Relaxed point defects in SmOF (R-3m)

Each is one defect in a periodic cell, named by the atoms that it adds and removes. Nearby atoms may have rearranged, and its site needn't be the most stable one. Unless it was free, the lattice is the bulk crystal's, which may come from another functional.

Nb in place of one Sm atom (F22NbO22Sm21, charge -2, atomic moments summing to 1.8 μB), relaxed in HSE06:
66
Lattice="7.7964 -6.7519 0 -7.7964 -2.2506 6.4669 -1.9491 -7.8772 -6.4669" pbc="T T T"
F 0.028 -9.028 -5.822
Sm 3.841 -13.467 -4.657
Sm -1.869 -10.127 -4.675
Sm 1.914 -10.092 -4.628
O -2.048 -7.818 -4.226
O 0.046 -11.349 -4.125
O 3.914 -11.22 -4.117
O 0.015 -13.52 -2.362
O 5.862 -10.103 -2.386
O -4.084 -6.659 -2.428
O -1.984 -10.216 -2.329
O 2.04 -10.173 -2.334
Nb -1.306 -8.25 -2.333
O 0.057 -6.678 -2.322
Sm 3.944 -11.312 -1.783
Sm -3.921 -11.247 -1.777
Sm 0.052 -11.227 -1.826
Sm -5.808 -7.875 -1.787
Sm 1.949 -7.928 -1.837
Sm 5.833 -7.873 -1.788
Sm -0.023 -4.49 -1.769
F -5.845 -12.381 -0.724
F -1.925 -12.389 -0.73
F 1.914 -12.366 -0.664
F -7.795 -9.026 -0.703
F 3.907 -8.992 -0.72
F 1.979 -5.635 -0.715
F 0.003 -2.244 -0.709
F -4.077 -9.1 -0.646
F -0.01 -9.012 -0.611
F -1.932 -5.418 -0.614
F -1.946 -14.608 0.692
F -3.862 -11.294 0.712
F -0.014 -11.258 0.733
F 1.941 -7.902 0.699
F 5.83 -7.899 0.691
F -5.873 -7.841 0.74
F -3.942 -4.493 0.75
F 0.061 -4.494 0.745
F 3.904 -4.491 0.699
F -1.938 -7.846 0.888
Sm -3.849 -8.974 1.739
Sm -1.949 -12.389 1.781
Sm -7.762 -9.068 1.787
Sm -0.027 -8.986 1.798
Sm 3.909 -9.02 1.774
Sm 1.961 -5.665 1.788
Sm -5.878 -5.633 1.798
Sm -1.944 -5.631 1.774
O -5.746 -10.1 2.317
O 3.876 -6.797 2.338
O -1.942 -10.137 2.372
O 1.924 -10.128 2.362
O -7.805 -6.768 2.381
O -3.92 -6.723 2.377
O 0.019 -6.74 2.388
O -1.937 -3.373 2.363
O -3.883 -8.995 4.089
O -0.004 -8.994 4.114
O -5.855 -5.619 4.112
O -1.947 -5.636 4.108
O -3.921 -2.276 4.066
Sm -3.901 -6.757 4.671
Sm 0.013 -6.731 4.691
Sm -5.85 -3.372 4.654
F -1.954 -7.874 5.734

Nb in place of one Sm atom (F22NbO22Sm21, charge -3, atomic moments summing to 2.6 μB), loosely relaxed in HSE06:
66
Lattice="7.7964 -6.7519 0 -7.7964 -2.2506 6.4669 -1.9491 -7.8772 -6.4669" pbc="T T T"
F 0.069 -9.05 -5.849
Sm -1.868 -10.115 -4.657
Sm 3.872 -13.482 -4.642
Sm 1.896 -10.086 -4.613
O -2.022 -7.862 -4.378
O 0.054 -11.369 -4.14
O 3.926 -11.23 -4.102
O 0.014 -13.527 -2.359
O -2.025 -10.321 -2.362
O 5.849 -10.089 -2.38
O -4.063 -6.678 -2.412
O 2.045 -10.189 -2.331
Nb -1.252 -8.267 -2.341
O 0.165 -6.584 -2.332
Sm -3.931 -11.253 -1.785
Sm 3.941 -11.314 -1.785
Sm 0.018 -11.186 -1.839
Sm -5.809 -7.871 -1.781
Sm 1.905 -7.928 -1.848
Sm 5.82 -7.869 -1.781
Sm -0.025 -4.473 -1.771
F -5.845 -12.405 -0.733
F -1.928 -12.403 -0.714
F 1.912 -12.373 -0.662
F -7.804 -9.023 -0.705
F 3.891 -9.006 -0.722
F 2.02 -5.599 -0.671
F -0.002 -2.218 -0.707
F -4.085 -9.11 -0.634
F 0.002 -9.01 -0.586
F -1.935 -5.402 -0.601
F -1.952 -14.577 0.692
F -3.863 -11.306 0.708
F -0.019 -11.241 0.731
F 1.94 -7.898 0.71
F 5.769 -7.915 0.675
F -5.867 -7.831 0.744
F -3.961 -4.5 0.748
F 0.054 -4.503 0.747
F 3.943 -4.498 0.711
F -1.937 -7.841 0.886
Sm -3.853 -8.97 1.747
Sm -1.956 -12.386 1.781
Sm -7.777 -9.086 1.821
Sm -0.03 -8.984 1.804
Sm 3.897 -9.02 1.77
Sm 1.97 -5.663 1.793
Sm -5.888 -5.631 1.794
Sm -1.946 -5.628 1.776
O -5.718 -10.1 2.303
O -1.985 -3.39 2.349
O -1.945 -10.129 2.372
O 1.913 -10.128 2.364
O 3.884 -6.799 2.35
O -7.817 -6.723 2.373
O -3.924 -6.719 2.381
O 0.018 -6.74 2.389
O -3.878 -8.985 4.093
O -0.008 -8.991 4.117
O -5.853 -5.61 4.112
O -1.941 -5.645 4.107
O -3.937 -2.271 4.071
Sm -3.902 -6.757 4.68
Sm 0.02 -6.724 4.698
Sm -5.856 -3.368 4.663
F -1.943 -7.877 5.737

Nb in place of one Sm atom (F22NbO22Sm21, charge -4, atomic moments summing to 1.8 μB), loosely relaxed in HSE06:
66
Lattice="7.7964 -6.7519 0 -7.7964 -2.2506 6.4669 -1.9491 -7.8772 -6.4669" pbc="T T T"
F 0.135 -9.097 -5.823
Sm 1.956 -10.123 -4.676
O -1.858 -7.931 -4.679
Sm 3.965 -13.554 -4.616
Sm -1.994 -10.12 -4.647
O 0.027 -11.257 -4.08
O 3.839 -11.23 -4.123
O 1.984 -7.877 -4.089
Nb -2.208 -7.749 -2.499
O 1.975 -10.136 -2.397
O -0.012 -13.5 -2.34
O -1.808 -10.073 -2.342
O 5.855 -10.038 -2.347
O 0.036 -6.897 -2.325
O -3.991 -6.709 -2.13
Sm 3.978 -11.295 -1.815
Sm 0.034 -11.218 -1.775
Sm -3.824 -11.064 -1.822
Sm -5.779 -7.942 -1.802
Sm 1.933 -7.929 -1.77
Sm 5.845 -7.859 -1.766
Sm -0.137 -4.665 -1.803
F -1.952 -12.297 -0.763
F -5.766 -12.388 -0.745
F -7.793 -9.017 -0.693
F 3.864 -9.042 -0.706
F 1.916 -5.652 -0.725
F -0.021 -2.261 -0.699
F 1.914 -12.321 -0.649
F 0.249 -9.155 -0.553
F -4.113 -9.128 -0.508
F -1.962 -5.377 -0.504
F -1.907 -14.487 0.614
F 5.735 -7.94 0.631
F 3.844 -4.49 0.688
F -3.849 -11.294 0.776
F -0.054 -11.315 0.797
F -1.962 -7.879 0.828
F -5.876 -7.815 0.77
F 1.992 -7.84 0.767
F -3.95 -4.479 0.818
F 0.051 -4.51 0.76
Sm -7.832 -8.96 1.835
Sm -3.888 -9.003 1.82
Sm -0.023 -9.004 1.786
Sm -1.952 -5.659 1.825
Sm -5.853 -5.605 1.827
Sm 1.952 -5.602 1.823
Sm -1.966 -12.463 1.853
Sm 3.951 -8.956 1.85
O -1.955 -10.116 2.396
O 1.902 -10.117 2.389
O -3.909 -6.752 2.413
O 0.011 -6.763 2.381
O -7.742 -6.722 2.403
O 3.823 -6.713 2.368
O -1.946 -3.452 2.369
O -0.012 -8.987 4.135
O -5.844 -5.633 4.141
O -1.928 -5.644 4.126
O -3.979 -2.317 4.117
O -3.89 -8.99 4.154
Sm -3.898 -6.724 4.711
Sm 0.011 -6.72 4.693
Sm -5.878 -3.405 4.708
F -1.936 -7.86 5.787
